Relaxed structures from a DFT study of the gas-phase silylation Ti(N(CH3)2)3Cp + Si2H6 → Ti(N(CH3)2)2(SiH3)Cp + SiH3N(CH3)2

They can include metastable forms and fragments. Learned potentials proposed many of the starting structures.

A free molecule (9 C, 20 H, 2 N, 1 Si and 1 Ti atoms, singlet), relaxed in ωB97X-D3(BJ):
33
pbc="F F F"
Ti 0.147 -0.217 -0.052
C 2.029 2.139 0.733
H 1.884 3.197 0.441
H 2.785 1.709 0.065
H 2.437 2.135 1.762
N 0.783 1.41 0.657
C -0.243 2.037 1.488
H -1.183 1.465 1.458
H 0.076 2.08 2.545
H -0.456 3.069 1.149
C -2.15 1.334 -1.134
H -2.382 1.369 -2.216
H -3.09 1.539 -0.587
H -1.441 2.146 -0.922
N -1.59 0.047 -0.766
C -2.463 -1.049 -1.141
H -2.058 -2.01 -0.794
H -2.607 -1.103 -2.238
H -3.46 -0.934 -0.676
C 0.985 -1.188 -2.025
H 0.463 -0.996 -2.963
C 0.725 -2.245 -1.129
H -0.033 -3.019 -1.249
C 1.588 -2.105 -0.008
H 1.654 -2.786 0.84
C 2.398 -0.965 -0.228
H 3.147 -0.579 0.462
C 2.013 -0.384 -1.463
H 2.423 0.522 -1.907
Si -0.48 -1.43 2.098
H -1.036 -2.801 1.841
H -1.526 -0.734 2.916
H 0.662 -1.656 3.043
